Relaxed surfaces of LiSr4SiS4 (Pban)

Miller indices refer to the conventional cell with roughly a = 6.0 Å, b = 11.9 Å, c = 29.2 Å. A slab's termination, or an adsorbate's site, needn't be the most stable one. Unless it was free, the lattice is the bulk crystal's, which may come from another functional.

A (001) slab (8 Li, 32 S, 8 Si and 32 Sr atoms), relaxed in r2SCAN with the first 48 atoms held:
80
Lattice="6.0285 0 0 0 12.0358 0 0 0 42.175" pbc="T T F"
S 0.123 1.436 13.327
Sr 3.115 1.553 13.311
Sr 5.928 4.465 13.311
S 2.891 4.582 13.327
S 5.905 7.454 13.327
Sr 2.914 7.57 13.311
Sr 0.1 10.483 13.311
S 3.137 10.6 13.327
Sr 0.038 1.488 16.333
S 3.054 1.524 16.33
Sr 2.976 4.53 16.333
S 5.989 4.494 16.33
S 2.975 7.542 16.33
Sr 5.991 7.506 16.333
S 0.039 10.512 16.33
Sr 3.052 10.548 16.333
S 0.013 1.499 19.357
Sr 3.027 1.509 19.356
S 3.001 4.519 19.357
Sr 6.016 4.509 19.356
Sr 3.002 7.527 19.356
S 6.015 7.517 19.357
Sr 0.013 10.527 19.356
S 3.027 10.537 19.357
Sr 0.003 1.503 22.381
S 3.017 1.506 22.38
Sr 3.011 4.514 22.381
S 6.025 4.512 22.38
S 3.011 7.524 22.38
Sr 6.026 7.521 22.381
S 0.003 10.53 22.38
Sr 3.017 10.532 22.381
Sr 3.011 1.503 25.405
S 6.025 1.506 25.405
Sr 0.003 4.514 25.405
S 3.017 4.512 25.405
S 0.003 7.524 25.405
Sr 3.017 7.521 25.405
S 3.011 10.53 25.405
Sr 6.026 10.532 25.405
S 3.001 1.499 28.429
Sr 6.016 1.509 28.43
S 0.013 4.519 28.429
Sr 3.027 4.509 28.43
Sr 0.013 7.527 28.43
S 3.027 7.517 28.429
Sr 3.002 10.527 28.43
S 6.015 10.537 28.429
Li 2.004 1.519 8.281
Li 1.01 4.499 8.281
Li 4.025 7.536 8.281
Li 5.018 10.517 8.281
Si 5.401 2.214 8.378
Si 3.642 3.804 8.378
Si 0.628 8.232 8.378
Si 2.387 9.822 8.378
Si 3.762 2.08 10.129
Si 5.281 3.938 10.129
Si 2.267 8.098 10.129
Si 0.747 9.956 10.129
Li 0.16 1.51 10.924
Li 2.855 4.508 10.924
Li 5.869 7.528 10.924
Li 3.174 10.526 10.924
Sr 3.01 1.503 31.464
S 6.025 1.506 31.453
Sr 0.004 4.515 31.464
S 3.018 4.512 31.453
S 0.004 7.524 31.453
Sr 3.018 7.521 31.464
S 3.01 10.53 31.453
Sr 6.025 10.533 31.464
Sr 6.027 1.505 34.416
Sr 3.016 4.513 34.416
Sr 0.002 7.523 34.416
Sr 3.012 10.531 34.416
S 3.012 1.504 34.477
S 0.002 4.514 34.477
S 3.016 7.522 34.477
S 6.027 10.532 34.477

A (010) slab (8 Li, 32 S, 8 Si and 32 Sr atoms), relaxed in r2SCAN with the first 40 atoms held:
80
Lattice="6.0285 0 0 0 29.1726 0 0 0 24.5641" pbc="T T F"
Si 3.661 0.831 10.142
Si 5.382 28.342 10.142
Sr 3.115 4.004 10.73
Sr 5.928 25.168 10.73
Li 0.199 1.606 10.817
S 0.123 4.021 10.846
Sr 0.038 7.026 10.794
S 3.054 7.023 10.758
Sr 3.027 10.049 10.773
S 0.013 10.05 10.783
Sr 0.003 13.074 10.779
S 3.017 13.074 10.776
Sr 3.011 16.098 10.779
S 6.025 16.099 10.776
S 3.001 19.123 10.783
Sr 6.016 19.123 10.773
Sr 2.976 22.146 10.794
S 5.989 22.149 10.758
S 2.891 25.152 10.846
Li 2.815 27.566 10.817
Li 3.213 1.606 13.747
S 3.137 4.021 13.718
S 5.905 25.152 13.718
Li 5.83 27.566 13.747
Sr 0.1 4.004 13.835
S 0.039 7.023 13.806
Sr 3.052 7.026 13.77
Sr 0.013 10.049 13.791
S 3.027 10.05 13.781
S 0.003 13.074 13.788
Sr 3.017 13.074 13.786
S 3.011 16.099 13.788
Sr 6.026 16.098 13.786
Sr 3.002 19.123 13.791
S 6.015 19.123 13.781
S 2.975 22.149 13.806
Sr 5.991 22.146 13.77
Sr 2.914 25.168 13.835
Si 0.647 0.831 14.423
Si 2.367 28.342 14.423
S 2.924 4.124 7.706
S 0.09 25.048 7.706
Li 2.962 1.772 7.814
Sr 2.989 7.078 7.802
S 5.999 7.051 7.789
S 3.004 10.077 7.757
Sr 6.02 10.067 7.825
Sr 3.012 13.083 7.818
S 6.026 13.077 7.764
Sr 0.002 16.089 7.818
S 3.017 16.095 7.764
S 0.01 19.095 7.757
Sr 3.023 19.106 7.825
Sr 0.025 22.095 7.802
S 3.044 22.122 7.789
Li 0.053 27.401 7.814
Sr 5.964 4.069 7.893
Sr 3.079 25.104 7.893
Si 5.409 0.81 8.401
Si 3.634 28.362 8.401
Si 2.394 0.81 16.163
Si 0.62 28.362 16.163
Li 5.976 1.772 16.75
Sr 2.949 4.069 16.671
Sr 3.005 10.067 16.739
Sr 6.026 13.083 16.746
Sr 3.016 16.089 16.746
Sr 0.009 19.106 16.739
Sr 0.065 25.104 16.671
Li 3.067 27.401 16.75
S 2.984 7.051 16.775
Sr 6.003 7.078 16.762
S 6.018 10.077 16.808
S 3.012 13.077 16.8
S 0.002 16.095 16.8
S 3.024 19.095 16.808
S 0.03 22.122 16.775
Sr 3.04 22.095 16.762
S 5.939 4.124 16.858
S 3.104 25.048 16.858

A (100) slab (16 Li, 64 S, 16 Si and 64 Sr atoms), relaxed in r2SCAN:
160
Lattice="12.0358 0 0 0 29.1726 0 0 0 25.7366" pbc="T T F"
Si 3.731 0.782 7.831
Si 2.287 28.39 7.831
Li 7.497 1.774 8.301
Sr 4.412 4.09 8.298
S 7.427 4.132 8.252
S 4.452 7.069 8.299
S 7.503 10.081 8.323
S 4.506 13.084 8.332
S 10.526 13.075 8.338
S 1.512 16.088 8.332
S 7.527 16.097 8.338
S 10.55 19.091 8.323
S 1.566 22.104 8.299
S 10.627 25.041 8.252
Sr 1.606 25.082 8.298
Li 10.557 27.399 8.301
Sr 1.451 7.043 8.442
S 10.492 7.044 8.384
Sr 7.483 7.084 8.362
S 1.479 10.059 8.353
Sr 4.487 10.076 8.382
Sr 10.516 10.064 8.409
Sr 1.498 13.076 8.399
Sr 7.517 13.086 8.392
Sr 4.52 16.097 8.399
Sr 10.537 16.087 8.392
Sr 1.531 19.097 8.382
S 4.539 19.113 8.353
Sr 7.538 19.108 8.409
Sr 4.567 22.13 8.442
S 7.562 22.128 8.384
Sr 10.57 22.089 8.362
S 1.382 4.036 8.486
Sr 10.446 4.064 8.52
S 4.636 25.137 8.486
Sr 7.608 25.109 8.52
Li 1.288 1.648 8.594
Li 4.73 27.524 8.594
Si 9.916 0.812 8.971
Si 8.138 28.361 8.971
Si 8.181 0.836 10.719
Si 9.873 28.336 10.719
Li 4.495 1.611 11.122
Li 1.523 27.562 11.122
S 4.565 4.034 11.23
S 1.453 25.138 11.23
Sr 7.55 4.027 11.258
Sr 4.518 7.045 11.311
S 7.53 7.046 11.327
S 4.512 10.062 11.346
Sr 7.52 10.065 11.335
Sr 4.512 13.08 11.343
Sr 10.531 13.078 11.349
Sr 1.506 16.093 11.343
Sr 7.523 16.095 11.349
S 1.505 19.11 11.346
Sr 10.533 19.107 11.335
Sr 1.5 22.127 11.311
S 10.524 22.127 11.327
Sr 10.504 25.146 11.258
S 1.513 7.033 11.404
Sr 10.538 7.046 11.391
Sr 1.503 10.058 11.36
S 10.53 10.061 11.373
S 1.504 13.076 11.363
S 7.521 13.08 11.357
S 4.514 16.097 11.363
S 10.532 16.093 11.357
Sr 4.514 19.114 11.36
S 7.523 19.111 11.373
S 4.505 22.139 11.404
Sr 7.516 22.127 11.391
Li 10.606 1.609 11.537
Sr 1.546 4.006 11.457
S 10.586 4.031 11.482
S 7.468 25.142 11.482
Sr 4.472 25.167 11.457
Li 7.447 27.563 11.537
Si 2.14 0.825 12.003
Si 3.878 28.347 12.003
Si 3.878 0.825 13.733
Si 2.14 28.347 13.733
Li 7.447 1.609 14.2
Li 10.606 27.563 14.2
Sr 4.472 4.006 14.28
S 7.468 4.031 14.255
S 4.505 7.033 14.333
Sr 7.516 7.046 14.346
S 1.513 22.139 14.333
Sr 10.538 22.127 14.346
S 10.586 25.142 14.255
Sr 1.546 25.167 14.28
Sr 1.5 7.045 14.425
S 10.524 7.046 14.41
S 1.505 10.062 14.39
Sr 4.514 10.058 14.377
S 7.523 10.061 14.364
Sr 10.533 10.065 14.402
Sr 1.506 13.08 14.394
S 4.514 13.076 14.373
Sr 7.523 13.078 14.388
S 10.532 13.08 14.38
S 1.504 16.097 14.373
Sr 4.512 16.093 14.394
S 7.521 16.093 14.38
Sr 10.531 16.095 14.388
Sr 1.503 19.114 14.377
S 4.512 19.11 14.39
Sr 7.52 19.107 14.402
S 10.53 19.111 14.364
Sr 4.518 22.127 14.425
S 7.53 22.127 14.41
S 1.453 4.034 14.507
Sr 10.504 4.027 14.478
S 4.565 25.138 14.507
Sr 7.55 25.146 14.478
Li 1.523 1.611 14.614
Li 4.495 27.562 14.614
Si 9.873 0.836 15.018
Si 8.181 28.336 15.018
Si 8.138 0.812 16.765
Si 9.916 28.361 16.765
Li 4.73 1.648 17.142
Li 1.288 27.524 17.142
Sr 7.608 4.064 17.217
Sr 10.446 25.109 17.217
S 4.636 4.036 17.25
Sr 4.567 7.043 17.295
Sr 7.538 10.064 17.327
Sr 4.52 13.076 17.338
Sr 10.537 13.086 17.345
Sr 1.498 16.097 17.338
Sr 7.517 16.087 17.345
Sr 10.516 19.108 17.327
Sr 1.451 22.13 17.295
S 1.382 25.137 17.25
Li 10.557 1.774 17.435
Sr 1.606 4.09 17.439
S 7.562 7.044 17.353
S 1.566 7.069 17.437
Sr 10.57 7.084 17.375
Sr 1.531 10.076 17.354
S 4.539 10.059 17.384
S 10.55 10.081 17.413
S 1.512 13.084 17.405
S 7.527 13.075 17.398
S 4.506 16.088 17.405
S 10.526 16.097 17.398
S 1.479 19.113 17.384
Sr 4.487 19.097 17.354
S 7.503 19.091 17.413
S 4.452 22.104 17.437
Sr 7.483 22.089 17.375
S 10.492 22.128 17.353
Sr 4.412 25.082 17.439
Li 7.497 27.399 17.435
S 10.627 4.132 17.484
S 7.427 25.041 17.484
Si 2.287 0.782 17.906
Si 3.731 28.39 17.906

A (021) slab (16 Li, 64 S, 16 Si and 64 Sr atoms), relaxed in r2SCAN with the first 62 atoms held:
160
Lattice="6.0285 0 0 0 59.5737 0 0 0 26.7891" pbc="T T F"
Sr 0.038 24.422 11.288
S 3.054 24.432 11.323
S 2.975 54.219 11.323
Sr 5.991 54.209 11.288
S 2.975 9.002 11.394
Sr 5.991 9.012 11.428
Sr 0.038 38.799 11.428
S 3.054 38.789 11.394
S 0.013 21.463 11.91
Sr 3.027 21.466 11.92
S 6.015 51.25 11.91
Sr 3.002 51.253 11.92
Si 2.367 2.813 12.041
Sr 2.914 6.04 11.976
Si 3.661 32.599 12.041
Sr 3.115 35.826 11.976
S 5.905 6.08 12.087
S 0.123 35.866 12.087
Si 0.647 1.186 12.377
Si 5.382 30.973 12.377
Li 5.83 3.709 12.546
Sr 0.003 18.502 12.525
S 3.017 18.503 12.527
Li 0.199 33.496 12.546
S 3.011 48.289 12.527
Sr 6.026 48.289 12.525
Sr 3.011 15.54 13.136
S 6.025 15.54 13.139
S 0.003 45.327 13.139
Sr 3.017 45.327 13.136
Li 3.213 0.562 13.195
Li 2.815 30.349 13.195
Sr 5.928 27.983 13.594
Sr 0.1 57.77 13.594
S 3.001 12.577 13.743
S 2.891 27.99 13.712
S 3.027 42.364 13.743
S 3.137 57.777 13.712
Sr 6.016 12.578 13.753
Sr 0.013 42.365 13.753
S 5.989 25.032 14.232
S 0.039 54.819 14.232
Sr 2.976 9.614 14.343
Sr 2.976 25.037 14.267
Sr 3.052 39.4 14.343
Sr 3.052 54.823 14.267
S 5.989 9.618 14.379
S 0.039 39.405 14.379
S 2.891 6.66 14.899
S 3.001 22.073 14.868
Sr 6.016 22.072 14.857
S 3.137 36.447 14.899
Sr 0.013 51.858 14.857
S 3.027 51.86 14.868
Sr 5.928 6.667 15.017
Sr 0.1 36.454 15.017
Li 2.815 4.301 15.416
Li 3.213 34.088 15.416
Sr 3.011 19.11 15.474
S 6.025 19.11 15.472
S 0.003 48.897 15.472
Sr 3.017 48.897 15.474
S 3.042 11.162 7.789
Sr 0.063 26.519 7.785
S 3.077 26.594 7.758
S 2.986 40.948 7.789
Sr 5.966 56.306 7.785
S 2.952 56.38 7.758
Sr 0.026 11.072 7.89
Sr 6.002 40.859 7.89
S 0.039 23.709 8.353
Sr 3.054 23.752 8.429
Sr 2.975 53.539 8.429
S 5.99 53.496 8.353
S 0.042 8.292 8.508
Sr 3.051 8.343 8.508
Sr 2.978 38.13 8.508
S 5.987 38.079 8.508
S 3.125 5.456 9.005
Sr 0.019 20.82 9.027
S 3.034 20.813 8.977
S 2.904 35.243 9.005
S 2.995 50.6 8.977
Sr 6.009 50.607 9.027
Sr 0.079 5.437 9.208
Sr 5.949 35.224 9.208
Li 3.117 3.194 9.581
S 0.007 17.896 9.567
Sr 3.021 17.911 9.63
Li 2.911 32.98 9.581
Sr 3.007 47.698 9.63
S 6.021 47.683 9.567
S 3.013 15 10.217
S 3.016 44.787 10.217
Si 0.626 2.444 10.342
Sr 6.027 15.031 10.27
Li 0.213 29.71 10.34
Si 5.402 32.231 10.342
Sr 0.001 44.818 10.27
Li 5.815 59.497 10.34
Sr 3.01 12.03 10.628
S 0.113 27.345 10.575
Sr 3.11 27.394 10.613
Sr 3.018 41.817 10.628
S 5.915 57.131 10.575
Sr 2.919 57.181 10.613
Si 2.378 0.849 10.672
S 6.024 12.011 10.678
Si 3.65 30.636 10.672
S 0.005 41.798 10.678
Li 0.019 1.004 16.036
Li 6.01 30.79 16.036
Si 5.34 3.575 16.207
S 3.008 16.103 16.221
Si 0.688 33.362 16.207
S 3.021 45.889 16.221
Sr 6.022 16.1 16.259
Sr 0.006 45.887 16.259
Si 3.574 2.013 16.473
S 5.854 28.504 16.479
Si 2.454 31.8 16.473
S 0.174 58.291 16.479
Sr 3.013 13.088 16.613
Sr 2.857 28.523 16.606
Sr 3.016 42.875 16.613
Sr 3.172 58.309 16.606
S -0.001 13.121 16.677
S 0.001 42.908 16.677
Sr 5.946 25.629 17.131
Sr 0.082 55.416 17.131
S 2.929 25.647 17.229
S 3.099 55.434 17.229
Sr 0.003 10.228 17.272
S 3.021 10.194 17.297
S 3.007 39.981 17.297
Sr 6.026 40.014 17.272
Sr 3.03 7.281 17.776
Sr 2.973 22.732 17.752
S 5.986 22.738 17.794
Sr 2.999 37.068 17.776
S 0.043 52.524 17.794
Sr 3.056 52.519 17.752
Li 1.516 2.559 17.934
Si 3.608 4.021 17.851
Li 4.513 32.346 17.934
Si 2.421 33.808 17.851
S 0.044 7.352 17.957
S 5.985 37.139 17.957
Si 5.073 2.252 18.338
Li 5.932 5.05 18.314
Si 0.956 32.039 18.338
Li 0.096 34.836 18.314
S 2.993 19.846 18.403
Sr 6.008 19.815 18.352
Sr 0.021 49.602 18.352
S 3.036 49.633 18.403
Sr 2.998 17.068 19.007
Sr 3.03 46.854 19.007
S 6.012 16.994 19.086
S 0.017 46.781 19.086
